Relaxed structures from a DFT study of these cases:
- a Se vacancy with added F near the interface of amorphous HfO2 on monolayer WSe2
- a Se vacancy near the interface of amorphous HfO2 on monolayer WSe2

They can include metastable forms and reference structures, such as a clean host or a free molecule. Learned potentials proposed many of the starting structures, and made any amorphous part.

A periodic cell (FH8Hf50O104Se32W16, charge -1), relaxed in r2SCAN+rVV10:
211
Lattice="13.1978 0 0 0 11.4296 0 0 0 20.1295" pbc="T T T"
Se 8.645 0.641 1.54
Se 6.963 3.486 1.523
Se 10.305 3.485 1.545
Se 5.273 6.353 1.542
Se 8.633 6.377 1.522
Se 6.993 9.241 1.547
Se 1.998 0.631 1.601
Se 11.935 0.644 1.579
Se 5.302 0.66 1.578
Se 0.369 3.488 1.57
Se 3.634 3.462 1.588
Se 11.94 6.349 1.56
Se 2.003 6.36 1.58
Se 0.37 9.215 1.577
Se 10.297 9.228 1.558
Se 3.631 9.252 1.59
W 11.919 2.544 3.246
W 5.322 2.565 3.232
W 8.633 2.551 3.195
W 0.356 5.395 3.238
W 3.64 5.385 3.221
W 6.973 5.404 3.167
W 10.279 5.4 3.198
W 5.313 8.286 3.186
W 8.633 8.276 3.203
W 11.922 8.251 3.233
W 6.988 11.139 3.213
W 10.278 11.126 3.234
W 1.998 2.531 3.264
W 2.015 8.266 3.251
W 0.363 11.109 3.268
W 3.662 11.128 3.263
Se 5.318 6.361 4.808
Se 8.612 6.353 4.839
Se 2.013 0.63 4.942
Se 11.908 0.646 4.924
Se 5.348 0.666 4.902
Se 8.625 0.662 4.888
Se 0.351 3.507 4.921
Se 3.656 3.495 4.907
Se 7 3.523 4.85
Se 10.254 3.512 4.883
Se 1.998 6.349 4.889
Se 11.9 6.347 4.903
Se 0.361 9.197 4.925
Se 3.687 9.207 4.909
Se 6.972 9.22 4.864
Se 10.267 9.212 4.897
H 5.755 6.806 7.012
H 2.72 5.716 7.248
O 5.447 3.451 7.327
H 8.485 7.056 7.315
H 0.342 0.382 7.526
O 0.883 2.078 7.737
O 3.474 6.166 7.652
O 0.113 10.879 7.694
O 10.904 2.462 7.847
O 6.079 6.428 7.842
O 8.393 7.76 7.972
O 3.98 0.931 8.167
O 2.824 9.434 8.206
F 6.119 10.757 8.236
Hf 5.837 1.807 8.333
O 7.824 1.362 8.5
O 13.02 5.027 8.471
O 1.002 7.693 8.507
Hf 12.624 3.143 8.621
Hf 4.959 4.827 8.687
O 11.903 8.67 8.904
Hf 2.366 1.91 9.025
O 3.116 3.827 9.028
O 10.648 6.416 9.013
Hf 2.944 7.575 9.109
Hf 0.603 9.67 9.107
Hf 9.976 8.284 9.312
Hf 4.12 10.525 9.269
Hf 9.871 2.011 9.411
O 4.989 8.577 9.365
Hf 12.714 6.693 9.545
Hf 6.811 7.557 9.46
O 8.717 3.75 9.61
O 5.722 3.215 9.805
O 8.06 9.253 9.832
O 9.741 11.28 9.817
O 2.137 11.418 9.793
Hf 7.615 11.266 9.897
O 5.662 0.681 10.191
O 0.819 2.91 10.195
O 6.459 5.652 10.151
O 3.999 6.054 10.196
O 11.736 1.333 10.262
O 11.245 3.628 10.329
Hf 9.887 5.197 10.569
O 1.568 6.226 10.563
O 2.167 8.999 10.596
O 8.787 7.074 10.719
O 13.044 10.582 10.902
O 3.194 2.2 11.048
Hf 2.386 4.347 10.956
O 8.319 1.477 11.135
Hf 7.273 3.33 11.066
O 13.08 8.014 11.191
O 10.471 9 11.215
Hf 11.138 11.104 11.348
O 11.54 6.058 11.379
O 4.122 10.551 11.381
O 6.377 7.888 11.593
Hf 12.663 2.621 11.8
O 7.09 10.471 11.752
Hf 1.739 10.948 11.808
Hf 5.21 6.109 11.864
Hf 4.515 1.197 12.129
O 8.838 4.362 12.106
Hf 1.697 7.689 12.105
Hf 8.438 8.773 12.083
O 0.892 4.219 12.35
O 3.752 4.724 12.354
O 6.319 2.038 12.506
O 6.334 4.531 12.529
O 3.785 7.774 12.456
O 0.79 1.234 12.617
Hf 5.245 9.334 12.633
Hf 11.681 7.636 12.654
O 11.29 1.215 12.752
O 9.396 10.675 12.906
Hf 7.645 0.548 13.142
O 3.011 0.219 13.229
O 1.386 9.468 13.154
O 11.797 3.696 13.324
O 9.744 8.054 13.514
O 0.441 7.052 13.579
O 5.601 11.283 13.579
O 7.16 8.92 13.747
O 11.932 9.502 13.663
O 8.626 2.248 13.815
O 3.755 2.473 13.867
Hf 7.877 4.209 13.93
O 5.241 6.333 14.05
Hf 0.05 5.02 14.109
O 8.01 6.208 14.115
O 11.443 6.173 14.144
Hf 10.577 2.381 14.263
Hf 1.974 1.56 14.371
Hf 4.339 4.308 14.354
O 2.715 5.53 14.597
O 4.778 8.991 14.64
O 0.718 3.112 14.802
Hf 10.265 10.019 14.78
Hf 0.382 9.423 15.026
O 6.282 3.883 15.079
Hf 6.653 7.508 15.09
O 7.711 11.353 15.112
O 9.634 4.249 15.152
Hf 9.772 6.482 15.169
O 10.235 0.637 15.32
Hf 3.51 7.229 15.252
O 1.304 11.237 15.372
Hf 5.653 10.728 15.524
O 2.047 8.53 15.757
O 10.196 8.339 15.946
O 11.978 10.321 16.008
O 11.537 2.579 16.105
O 13.161 5.17 16.139
O 2.328 2.075 16.429
O 5.206 7.08 16.416
O 4.265 3.955 16.501
O 7.971 6.831 16.455
O 6.093 1.128 16.631
O 6.689 9.337 16.583
O 4.043 11.057 16.78
Hf 8.341 0.762 16.934
O 8.16 2.841 16.88
Hf 0.281 3.198 16.857
O 12.877 8 16.859
Hf 11.432 0.56 17.143
Hf 6.222 3.381 17.066
O 10.229 5.824 17.106
O 2.962 6.555 17.088
O 9.649 10.583 17.179
Hf 1.985 0.141 17.345
Hf 10.123 3.711 17.263
O 0.128 1.169 17.564
Hf 1.691 7.987 17.817
Hf 10.847 8.881 17.801
Hf 12.392 6.1 17.907
O 10 1.672 18.003
Hf 3.244 3.102 18.046
O 6.472 5.12 18.059
O 11.931 4.075 18.164
Hf 4.755 6.462 18.233
O 1.449 3.757 18.336
Hf 8.191 6.417 18.332
O 1.413 9.946 18.26
Hf 5.106 0.488 18.395
O 7.338 0.038 18.532
Hf 7.106 9.414 18.527
O 8.892 8.355 18.607
O 3.137 1.114 18.75
O 5.252 2.562 18.655
O 11.798 10.521 18.698
O 9.029 4.553 18.93
O 0.824 6.596 18.884
O 6.478 7.484 18.91
O 3.617 8.076 18.92
H 12.752 10.395 18.873
O 11.288 7.38 18.955
O 3.646 4.946 19.134
H 4.123 8.909 19.133
O 5.283 10.078 19.147
H 2.72 5.258 19.206
H 8.486 3.958 19.465

A periodic cell (FH8Hf50O104Se32W16, charge -1), relaxed in HSE06+D3(BJ):
211
Lattice="13.1978 0 0 0 11.4296 0 0 0 20.1295" pbc="T T T"
Se 8.647 0.659 1.546
Se 6.966 3.504 1.534
Se 8.635 6.391 1.536
Se 2.002 0.648 1.603
Se 5.304 0.676 1.587
Se 11.938 0.659 1.582
Se 0.373 3.505 1.576
Se 3.639 3.482 1.596
Se 10.307 3.502 1.554
Se 2.006 6.375 1.589
Se 5.277 6.368 1.556
Se 11.942 6.365 1.568
Se 0.375 9.23 1.584
Se 10.299 9.243 1.566
Se 3.634 9.265 1.597
Se 6.995 9.255 1.559
W 5.324 2.582 3.224
W 8.634 2.567 3.189
W 11.923 2.559 3.235
W 0.36 5.411 3.231
W 3.645 5.402 3.218
W 6.975 5.419 3.167
W 10.282 5.416 3.193
W 2.019 8.281 3.244
W 5.314 8.302 3.183
W 8.635 8.291 3.197
W 11.925 8.267 3.225
W 10.28 11.143 3.224
W 6.99 11.155 3.204
W 2.004 2.548 3.253
W 0.366 11.126 3.256
W 3.664 11.143 3.253
Se 7.001 3.537 4.835
Se 5.322 6.38 4.795
Se 8.617 6.369 4.823
Se 6.974 9.238 4.843
Se 2.015 0.648 4.915
Se 5.348 0.68 4.875
Se 8.628 0.677 4.865
Se 11.911 0.66 4.898
Se 0.356 3.521 4.896
Se 3.66 3.509 4.884
Se 10.259 3.526 4.862
Se 2.002 6.363 4.871
Se 11.904 6.363 4.881
Se 0.364 9.214 4.901
Se 3.688 9.225 4.888
Se 10.271 9.23 4.873
H 5.774 6.778 7.01
H 2.742 5.761 7.197
O 5.431 3.455 7.335
H 8.48 7.075 7.319
H 0.337 0.38 7.536
O 0.88 2.089 7.749
O 3.478 6.181 7.653
O 0.116 10.878 7.695
O 6.085 6.422 7.848
O 10.903 2.47 7.856
O 8.389 7.771 7.977
O 3.975 0.939 8.179
O 2.817 9.44 8.219
F 6.111 10.76 8.233
Hf 5.83 1.817 8.337
O 7.815 1.362 8.505
O 13.006 5.038 8.469
O 0.997 7.697 8.521
Hf 12.62 3.158 8.621
Hf 4.95 4.833 8.697
O 11.895 8.662 8.913
Hf 2.359 1.917 9.035
O 3.11 3.833 9.05
O 10.637 6.417 9.019
Hf 2.942 7.584 9.107
Hf 0.596 9.669 9.109
Hf 9.966 8.28 9.322
Hf 4.114 10.534 9.274
Hf 9.863 2.018 9.41
O 4.98 8.584 9.36
Hf 6.799 7.568 9.465
O 8.71 3.747 9.625
Hf 12.707 6.696 9.552
O 5.732 3.226 9.803
O 8.056 9.258 9.839
O 9.732 11.292 9.821
O 2.14 11.424 9.809
Hf 7.61 11.274 9.902
O 5.658 0.683 10.186
O 0.806 2.913 10.198
O 6.439 5.67 10.164
O 3.992 6.071 10.197
O 11.715 1.339 10.281
O 11.238 3.632 10.327
Hf 9.88 5.198 10.567
O 1.559 6.22 10.58
O 2.156 9 10.604
O 8.783 7.084 10.721
O 13.033 10.589 10.899
Hf 2.375 4.343 10.972
O 8.309 1.477 11.138
O 3.188 2.207 11.053
Hf 7.266 3.325 11.082
O 13.074 8.013 11.199
O 10.462 9.009 11.223
O 11.525 6.068 11.376
O 4.13 10.551 11.385
Hf 11.126 11.11 11.351
O 6.368 7.9 11.591
Hf 12.654 2.607 11.805
O 7.097 10.478 11.76
Hf 1.722 10.941 11.814
Hf 5.202 6.12 11.87
Hf 4.504 1.193 12.133
O 8.814 4.38 12.102
Hf 1.691 7.685 12.106
Hf 8.438 8.784 12.09
O 0.88 4.196 12.363
O 3.748 4.738 12.356
O 6.309 2.027 12.505
O 6.315 4.525 12.548
O 3.781 7.779 12.475
O 0.78 1.225 12.624
Hf 5.247 9.337 12.645
Hf 11.68 7.632 12.661
O 11.29 1.204 12.766
O 9.395 10.676 12.921
Hf 7.639 0.552 13.148
O 2.998 0.226 13.219
O 1.379 9.459 13.163
O 11.774 3.683 13.316
O 9.746 8.07 13.529
O 0.44 7.002 13.552
O 5.593 11.281 13.584
O 7.158 8.921 13.743
O 11.947 9.478 13.685
O 8.623 2.259 13.801
O 3.749 2.474 13.863
Hf 7.884 4.224 13.934
Hf 0.013 5 14.103
O 8.017 6.215 14.136
O 11.428 6.172 14.14
O 5.261 6.348 14.052
Hf 10.566 2.372 14.271
Hf 4.371 4.304 14.344
Hf 1.97 1.572 14.367
O 2.776 5.52 14.626
O 4.794 8.995 14.654
O 0.695 3.102 14.809
Hf 10.287 10.012 14.782
Hf 0.397 9.439 15.041
O 6.303 3.884 15.092
Hf 6.658 7.524 15.099
O 7.689 11.376 15.118
O 9.629 4.246 15.158
Hf 9.772 6.489 15.185
O 10.221 0.634 15.329
Hf 3.53 7.229 15.258
O 1.322 11.245 15.378
Hf 5.652 10.742 15.535
O 2.048 8.518 15.754
O 10.22 8.341 15.959
O 11.988 10.344 15.999
O 11.524 2.576 16.114
O 13.147 5.166 16.131
O 2.323 2.081 16.426
O 5.219 7.08 16.424
O 4.287 3.932 16.497
O 7.982 6.867 16.464
O 6.683 9.359 16.599
O 6.103 1.132 16.655
O 4.053 11.076 16.795
Hf 8.341 0.761 16.944
O 8.165 2.835 16.897
Hf 0.273 3.203 16.863
O 12.892 8.006 16.866
Hf 11.428 0.559 17.149
Hf 6.23 3.387 17.078
O 10.214 5.817 17.112
O 2.981 6.579 17.102
O 9.657 10.587 17.187
Hf 1.989 0.161 17.349
Hf 10.12 3.706 17.28
O 0.124 1.177 17.562
Hf 1.696 7.997 17.82
Hf 10.827 8.886 17.822
Hf 12.398 6.113 17.9
O 10.001 1.67 18.01
Hf 3.249 3.11 18.039
O 6.479 5.133 18.056
O 11.932 4.086 18.161
Hf 4.76 6.477 18.244
O 1.415 9.957 18.243
O 1.458 3.764 18.323
Hf 8.191 6.425 18.335
Hf 5.113 0.498 18.41
O 7.344 0.035 18.545
Hf 7.093 9.42 18.545
O 8.885 8.367 18.628
O 3.143 1.13 18.749
O 5.253 2.569 18.66
O 11.813 10.515 18.695
H 12.768 10.382 18.835
O 9.023 4.563 18.944
O 0.821 6.609 18.879
O 11.279 7.372 18.947
O 6.483 7.486 18.927
O 3.621 8.085 18.938
O 3.655 4.95 19.132
H 4.122 8.913 19.149
H 2.733 5.256 19.203
O 5.284 10.091 19.165
H 8.489 3.98 19.491
